Relaxed surfaces of V5Ge3 (I4/mcm)

Miller indices refer to the conventional cell with roughly a = 9.5 Å, c = 4.8 Å. A slab's termination, or an adsorbate's site, needn't be the most stable one. Unless it was free, the lattice is the bulk crystal's, which may come from another functional.

A (001) slab (30 Ge and 50 V atoms, net moment 2.9 μB), relaxed in r2SCAN:
80
Lattice="9.5841 0 0 0 9.5841 0 0 0 26.619" pbc="T T F"
Ge 0 0 7.191
V 0 4.792 7.316
Ge 3.201 1.603 8.449
Ge 7.949 3.131 8.436
Ge 1.635 6.453 8.436
Ge 6.384 7.981 8.449
V 0.689 2.149 8.598
V 8.895 7.435 8.598
V 7.433 0.66 8.683
V 5.491 2.567 8.74
V 2.512 4.076 8.666
V 7.072 5.508 8.666
V 4.093 7.017 8.74
V 2.151 8.924 8.683
Ge 4.792 4.792 9.444
V 4.792 0 9.535
V 0 4.792 9.635
Ge 0 0 9.665
V 2.152 0.729 10.905
V 8.845 2.172 10.898
V 4.083 2.648 10.898
Ge 1.572 3.205 10.949
V 6.942 4.064 10.88
V 2.642 5.52 10.88
Ge 8.012 6.379 10.949
V 5.501 6.936 10.898
V 0.739 7.412 10.898
V 7.433 8.855 10.905
Ge 6.366 1.555 10.951
Ge 3.218 8.029 10.951
Ge 0 0 12.106
V 4.792 0 12.084
V 0 4.792 12.099
Ge 4.792 4.792 12.06
V 7.39 0.733 13.309
Ge 3.236 1.576 13.309
V 0.751 2.188 13.309
V 5.53 2.627 13.309
Ge 8.013 3.217 13.309
V 2.614 4.061 13.309
V 6.97 5.523 13.309
Ge 1.572 6.367 13.309
V 4.054 6.957 13.309
V 8.833 7.396 13.309
Ge 6.348 8.009 13.309
V 2.194 8.851 13.309
Ge 0 0 14.513
V 4.792 0 14.535
V 0 4.792 14.52
Ge 4.792 4.792 14.559
V 2.152 0.729 15.714
Ge 6.366 1.555 15.668
V 8.845 2.172 15.721
V 4.083 2.648 15.721
Ge 1.572 3.205 15.67
V 6.942 4.064 15.739
V 2.642 5.52 15.739
Ge 8.012 6.379 15.67
V 5.501 6.936 15.721
V 0.739 7.412 15.721
Ge 3.218 8.029 15.668
V 7.433 8.855 15.714
Ge 0 0 16.954
V 0 4.792 16.984
V 4.792 0 17.084
Ge 4.792 4.792 17.175
V 7.433 0.66 17.936
V 5.491 2.567 17.879
V 4.093 7.017 17.879
V 2.151 8.924 17.936
V 0.689 2.149 18.021
V 2.512 4.076 17.953
V 7.072 5.508 17.953
V 8.895 7.435 18.021
Ge 3.201 1.603 18.17
Ge 7.949 3.131 18.183
Ge 1.635 6.453 18.183
Ge 6.384 7.981 18.17
V 0 4.792 19.303
Ge 0 0 19.428

A (211) slab (24 Ge and 40 V atoms, net moment 6.6 μB), relaxed in r2SCAN:
64
Lattice="7.1934 0 0 -2.4259 9.6121 0 0 0 27.3437" pbc="T T F"
Ge 3.122 4.926 7.344
V 0.936 3.709 7.647
Ge 6.018 2.286 7.849
Ge -1.013 7.05 7.853
V 3.512 2.348 8.07
V 5.366 4.738 8.519
V 1.158 6.093 8.593
V 0.258 9.352 8.647
V 3.652 6.745 9.135
V 0.917 1.752 9.285
Ge -2.103 8.801 9.299
V 5.23 0.418 9.358
V 2.742 3.975 9.697
Ge 0.21 4.327 10.041
V 5.371 2.838 10.425
Ge 1.587 7.991 10.377
Ge 3.144 1.633 10.503
V -0.703 6.864 10.582
Ge 4.485 5.335 11.009
Ge 6.835 0.769 11.256
V 1.977 5.633 11.278
V 3.842 7.921 11.624
V -0.512 9.307 11.585
V 1.124 2.845 11.867
V 4.461 0.371 12.271
V 3.615 3.464 12.495
V -0.652 4.928 12.48
V 1.158 7.256 12.825
Ge 5.976 2.399 12.87
Ge -1.342 7.517 13.156
V 3.806 6.054 13.557
Ge 2.391 1.554 13.66
Ge 1.568 4.892 13.684
V 0.153 0.392 13.787
Ge 2.875 8.541 14.188
Ge 5.176 4.046 14.474
V 0.375 8.802 14.519
V 0.344 2.982 14.849
V 4.611 1.518 14.863
V -0.502 6.074 15.072
V 2.835 3.601 15.476
V 4.885 8.137 15.72
V 2.045 6.75 15.759
V 1.982 0.812 16.066
Ge 4.318 5.676 16.088
Ge 6.667 1.11 16.334
Ge 0.815 4.812 16.841
V 2.236 9.193 16.762
V 5.782 3.608 16.919
Ge -0.054 8.066 16.966
Ge 3.748 2.118 17.303
V 1.217 2.47 17.647
V -1.271 6.028 17.986
Ge 3.636 7.256 18.045
V 3.042 4.693 18.059
V -2.119 9.313 18.209
V 1.274 6.706 18.697
V 2.801 0.352 18.751
V 5.786 1.707 18.825
V 0.447 4.097 19.274
Ge 5.135 4.16 19.495
Ge 2.546 9.007 19.49
V 3.023 2.736 19.697
Ge 0.837 1.519 20

A (101) slab (18 Ge and 30 V atoms, net moment 4.8 μB), relaxed in r2SCAN:
48
Lattice="7.1934 0 0 0.8086 7.1478 0 0 0 26.8288" pbc="T T F"
V 1.329 4.142 7.566
Ge 2.001 1.731 7.672
Ge 5.542 0.67 7.772
V 6.146 5.314 7.982
V 4.242 2.882 8.127
Ge 3.488 5.287 8.27
V 1.335 6.726 8.364
V 6.878 2.575 8.818
V 3.494 0.285 9.341
Ge 7.675 4.727 9.936
V 2.58 3.27 10.022
Ge 1.259 1.146 10.141
V 5.165 4.649 10.115
V 6.883 7.098 10.324
Ge 4.785 2.15 10.588
V 2.583 5.83 10.875
V 7.017 2.765 11.63
Ge 4.804 6.413 11.933
Ge 0.421 0.35 12.325
V 2.746 1.47 12.267
V 4.418 3.942 12.34
V 7.018 5.296 12.471
Ge 1.909 3.824 12.672
V 5.246 1.186 13.079
V 2.756 5.962 13.749
Ge 6.093 3.324 14.156
V 0.984 1.852 14.358
V 3.584 3.205 14.489
Ge 7.581 6.798 14.503
V 5.256 5.678 14.562
Ge 3.198 0.734 14.896
V 0.985 4.383 15.198
V 5.419 1.318 15.954
Ge 3.216 4.998 16.241
V 1.119 0.05 16.505
V 2.837 2.499 16.714
Ge 6.742 6.001 16.688
V 5.422 3.878 16.806
Ge 0.327 2.421 16.893
V 4.508 6.863 17.488
V 1.124 4.572 18.011
V 6.667 0.421 18.465
Ge 4.514 1.861 18.559
V 3.76 4.266 18.702
V 1.856 1.834 18.847
Ge 2.46 6.478 19.057
Ge 6.001 5.417 19.156
V 6.673 3.005 19.263

A (411) slab (30 Ge and 50 V atoms, net moment 3.9 μB), relaxed in r2SCAN:
80
Lattice="9.9135 0 0 1.1123 10.6717 0 0 0 24.3427" pbc="T T F"
Ge 7.408 5.964 7.361
Ge 10.248 8.567 7.515
V 6.827 0.594 7.569
V 2.753 7.794 7.568
Ge 2.631 1.576 7.925
Ge 9.066 1.577 7.877
V 4.903 5.02 7.948
Ge 5.427 7.502 7.926
V 7.288 3.512 8.041
V 5.236 10.112 8.03
V 0.737 3.513 8.175
V 7.707 8.585 8.183
V 2.145 10.261 8.205
Ge 2.291 5.481 8.283
V 5.097 2.062 8.518
V 9.607 6.232 8.573
V 9.623 10.238 9.434
V 3.212 3.43 9.495
Ge 3.83 8.727 9.588
Ge 5.855 0.044 9.801
V 1.477 7.629 9.829
V 0.665 1.845 9.964
Ge 8.88 4.191 9.992
V 6.958 6.207 10.02
V 7.486 2.024 10.107
Ge 5.612 4.023 10.08
V 4.041 6.24 10.098
V 3.196 0.529 10.28
Ge 8.733 8.002 10.423
V 1.421 4.688 10.547
V 6.081 8.532 10.699
Ge 2.022 10.01 10.677
V 4.945 2.002 11.447
Ge 9.061 0.662 11.678
V 9.595 5.966 11.668
Ge 2.292 2.668 11.761
V 7.141 4.423 12.061
V 3.929 4.563 12.139
Ge 2.091 6.582 12.107
V 7.911 10.058 12.069
Ge 5.414 6.637 12.236
V 3.576 8.656 12.203
V 9.508 3.161 12.274
V 10.278 8.796 12.282
Ge 5.213 10.551 12.581
Ge 7.245 1.885 12.664
V 7.824 7.253 12.675
V 1.448 0.545 12.895
V 1.424 4.687 13.644
Ge 5.483 3.209 13.666
V 6.085 8.531 13.795
Ge 8.686 5.217 13.919
V 3.197 2.018 14.063
V 8.821 0.524 14.236
V 3.464 6.979 14.245
V 10.461 7.011 14.323
Ge 1.893 9.196 14.263
V 5.728 0.703 14.379
Ge 8.539 9.027 14.351
Ge 0.538 2.503 14.542
V 6.029 5.59 14.513
Ge 3.676 4.491 14.754
V 4.294 9.789 14.848
V 7.796 2.981 14.908
V 1.296 0.486 15.825
V 7.811 6.987 15.77
V 5.36 2.957 16.138
Ge 5.215 7.738 16.059
V 9.712 4.634 16.16
V 6.769 9.706 16.167
V 2.269 3.107 16.313
V 10.131 9.707 16.302
Ge 3.762 0.971 16.418
Ge 2.079 5.717 16.417
V 2.602 8.199 16.395
Ge 7.24 0.97 16.465
V 9.48 1.953 16.774
Ge 7.17 4.652 16.828
V 4.753 5.425 16.775
Ge 10.011 7.255 16.982

A (321) slab (30 Ge and 50 V atoms, net moment 1.9 μB), relaxed in r2SCAN:
80
Lattice="7.1934 0 0 3.1502 13.2287 0 0 0 25.3852" pbc="T T F"
Ge 3.115 4.171 7.348
Ge 6.103 6.095 7.303
Ge 1.846 0.264 7.511
V 7.539 8.3 7.605
V 5.54 10.866 7.736
V 7.47 12.984 7.832
V 1.058 2.814 7.899
V 2.846 9.264 8.13
Ge 6.053 1.548 8.242
V 8.337 5.542 8.228
Ge 5.141 8.275 8.193
V 3.55 1.877 8.535
V 5.396 4.055 8.535
Ge 8.014 10.73 8.545
V 3.059 12.124 8.496
V 3.629 6.308 8.648
Ge 8.778 7.702 9.676
V 5.913 12.378 9.723
V 2.756 3.676 9.843
Ge 4.405 10.213 9.815
V 0.913 1.369 9.882
Ge 7.437 4.094 10.043
V 6.463 6.676 9.967
V 8.42 13.15 10.165
V 6.736 9.341 10.37
V 5.387 2.731 10.735
Ge 4.495 5.295 10.764
V 3.865 7.929 10.762
V 9.206 10.145 10.834
Ge 3.581 12.231 10.947
V 1.993 5.626 11.021
Ge 3.173 1.542 11.094
Ge 7.157 11.657 11.844
Ge 6.778 0.979 12.08
V 8.357 7.564 12.15
V 1.139 3.073 12.192
V 6.552 5.264 12.289
Ge 5.864 7.941 12.327
V 4.924 10.519 12.326
V 3.637 3.825 12.634
V 1.939 0.078 12.751
V 3.802 6.612 13.059
Ge 2.862 9.191 13.058
V 9.367 11.868 13.096
V 4.437 0.83 13.194
V 7.563 9.568 13.235
Ge 5.991 2.924 13.305
Ge 1.569 5.475 13.542
Ge 2.403 2.36 14.291
Ge 5.145 4.901 14.438
V 6.734 11.505 14.364
V 6.714 6.987 14.551
V 4.861 9.203 14.623
Ge 4.231 11.837 14.621
V 7.382 1.171 14.65
V 1.99 7.79 15.016
V 7.5 3.981 15.22
Ge 8.482 13.038 15.342
V 9.457 10.456 15.418
V 2.82 0.227 15.542
V 4.663 2.533 15.503
Ge 4.322 6.919 15.57
V 2.814 4.754 15.662
Ge 7.142 9.43 15.709
V 5.097 10.823 16.737
Ge 7.906 6.402 16.84
V 2.026 2.026 16.85
V 5.667 5.007 16.889
V 3.331 13.076 16.85
Ge 6.716 2.355 17.143
Ge 3.585 8.856 17.192
V 7.583 11.59 17.157
V 5.88 7.867 17.255
V 4.518 1.088 17.486
V 1.257 4.147 17.553
V 3.187 6.265 17.649
V 8.38 8.832 17.781
Ge 3.73 3.639 17.875
Ge 5.611 12.961 18.037
Ge 9.817 11.036 18.082

A (110) slab (24 Ge and 40 V atoms, net moment 0.8 μB), relaxed in r2SCAN:
64
Lattice="7.1934 0 0 -3.2345 9.0888 0 0 0 28.114" pbc="T T F"
Ge 6.772 1.079 7.317
Ge 5.923 3.446 7.335
Ge 3.149 1.168 8.273
V 1.097 2.956 8.349
Ge 1.606 5.657 8.262
V 2.049 8.397 8.349
V 3.636 3.855 8.353
V -0.307 7.58 8.413
V 0.968 0.288 9.304
V -0.655 4.931 9.304
V 5.366 1.898 9.41
V 3.774 6.461 9.436
V 3.594 0.02 10.635
V 2.781 2.264 10.639
V 1.977 4.549 10.633
V 1.183 6.8 10.634
Ge 0.273 2.662 10.671
Ge 4.492 4.156 10.656
Ge -1.319 7.206 10.658
Ge 2.875 8.697 10.671
V 0.982 0.34 11.986
V 5.424 1.937 11.992
V -0.649 4.897 11.985
V 3.811 6.464 11.996
Ge 3.199 1.14 12.894
Ge 1.578 5.676 12.889
V 1.132 2.961 13.032
V 3.629 3.851 13.035
V -0.48 7.51 13.044
V 2 8.389 13.038
Ge 6.788 1.133 14.053
Ge -1.212 3.412 14.061
Ge -2.018 5.68 14.061
Ge 4.359 7.953 14.053
V 1.947 0.693 15.079
V 4.444 1.584 15.082
V 0.341 5.244 15.076
V 2.822 6.123 15.07
Ge 2.377 3.404 15.22
Ge 0.764 7.957 15.225
V 0.152 2.607 16.122
V 4.594 4.205 16.128
V -1.469 7.169 16.118
V 2.991 8.736 16.129
Ge 5.303 1.883 17.443
Ge -0.533 4.936 17.443
Ge 1.084 0.388 17.458
V 2.795 2.281 17.475
V 1.982 4.524 17.479
Ge 3.661 6.428 17.455
V 1.158 6.833 17.48
V 0.365 9.084 17.481
V 0.21 2.646 18.704
V -1.433 7.172 18.678
V 4.608 4.257 18.81
V 2.997 8.703 18.81
V 2.648 6.053 19.701
V 1.94 0.689 19.761
V 4.479 1.589 19.765
Ge 2.428 3.377 19.841
V 0.292 5.236 19.765
Ge 0.736 7.976 19.852
Ge -0.347 1.099 20.779
Ge -1.196 3.466 20.797

A (100) slab (18 Ge and 30 V atoms), relaxed in r2SCAN:
48
Lattice="4.8236 0 0 0 9.5841 0 0 0 29.3573" pbc="T T F"
V 2.412 0.769 7.577
V 0 8.814 7.576
Ge 0 1.703 8.195
Ge 2.412 7.881 8.196
V 2.412 2.545 9.208
V 0 7.04 9.208
Ge 1.206 4.792 9.72
Ge 3.618 4.792 9.72
V 1.206 0 9.867
V 3.618 0 9.867
V 0 2.637 10.611
V 2.412 6.947 10.612
Ge 2.412 1.57 11.495
Ge 0 8.015 11.495
V 2.412 4.076 12.006
V 0 5.508 12.006
V 0 0.753 12.506
V 2.412 8.832 12.505
Ge 0 3.234 13.078
Ge 2.412 6.35 13.078
V 2.412 2.201 13.969
V 0 7.383 13.969
Ge 1.206 0 14.679
Ge 3.618 0 14.679
V 1.206 4.792 14.679
V 3.618 4.792 14.679
V 0 2.201 15.389
V 2.412 7.383 15.389
Ge 2.412 3.234 16.28
Ge 0 6.35 16.28
V 2.412 0.753 16.852
V 0 8.831 16.852
V 0 4.076 17.351
V 2.412 5.508 17.352
Ge 0 1.57 17.863
Ge 2.412 8.014 17.863
V 2.412 2.637 18.746
V 0 6.947 18.746
V 1.206 0 19.491
V 3.618 0 19.491
Ge 1.206 4.792 19.637
Ge 3.618 4.792 19.637
V 0 2.545 20.149
V 2.412 7.039 20.149
Ge 2.412 1.703 21.162
Ge 0 7.881 21.162
V 0 0.77 21.781
V 2.412 8.815 21.78

A (112) slab (30 Ge and 50 V atoms, net moment 5.4 μB), relaxed in r2SCAN:
80
Lattice="7.1934 0 0 0 13.554 0 0 0 25.921" pbc="T T F"
V 5.76 3.312 7.42
Ge 2.71 10.134 7.688
V 2.458 2.054 7.94
V 2.475 4.769 8.015
Ge 1.059 6.846 8.073
Ge 1.087 13.482 8.06
V 3.379 7.783 8.241
V 3.379 12.469 8.212
Ge 4.76 1.072 8.315
Ge 4.817 5.675 8.313
V 6.006 7.799 9.132
V 6.009 12.527 9.129
V 7.037 2.01 9.192
V 7.065 4.791 9.249
Ge 6.869 10.162 9.177
V 4.376 3.39 9.436
V 4.437 10.166 9.488
V 1.737 11.522 9.843
V 1.738 8.801 9.85
Ge 1.843 3.378 10.079
V 2.731 1.002 10.197
V 2.725 5.775 10.173
Ge 0.478 0.019 10.635
Ge 0.476 6.773 10.661
Ge 3.95 12.377 10.747
Ge 3.952 7.951 10.759
V 5.279 0.991 11.082
V 5.282 5.777 11.108
Ge 6.1 3.385 11.389
V 6.227 8.803 11.513
V 6.226 11.53 11.5
V 3.634 3.385 11.826
V 3.606 10.165 11.829
V 0.953 2.069 12.214
V 0.95 4.703 12.212
Ge 1.096 10.168 12.182
V 1.933 7.811 12.545
V 1.933 12.532 12.53
Ge 6.787 0.02 12.951
Ge 3.196 1.163 12.958
Ge 3.189 5.614 12.963
Ge 6.791 6.757 12.97
V 4.452 7.799 13.391
V 4.452 12.52 13.376
V 5.434 2.074 13.709
V 5.432 4.708 13.707
Ge 5.289 10.163 13.739
V 2.751 3.392 14.095
V 2.779 10.166 14.092
V 0.159 8.801 14.421
V 0.157 11.528 14.408
Ge 0.285 3.392 14.532
V 1.103 1 14.813
V 1.106 5.786 14.839
Ge 2.435 7.954 15.174
Ge 2.433 12.38 15.162
Ge 5.908 0.004 15.26
Ge 5.907 6.758 15.286
V 3.66 1.002 15.748
V 3.654 5.775 15.724
Ge 4.542 3.399 15.842
V 4.647 8.809 16.078
V 4.647 11.53 16.071
V 1.948 10.165 16.433
V 2.008 3.387 16.485
V 6.513 1.986 16.672
V 6.541 4.767 16.729
Ge 6.709 10.169 16.744
V 0.375 7.804 16.792
V 0.378 12.532 16.789
Ge 1.568 1.102 17.608
Ge 1.625 5.705 17.606
V 3.006 7.862 17.709
V 3.006 12.548 17.68
Ge 5.325 13.484 17.848
V 3.91 2.008 17.906
Ge 5.298 6.849 17.861
V 3.927 4.723 17.981
Ge 3.675 10.197 18.233
V 0.625 3.465 18.501
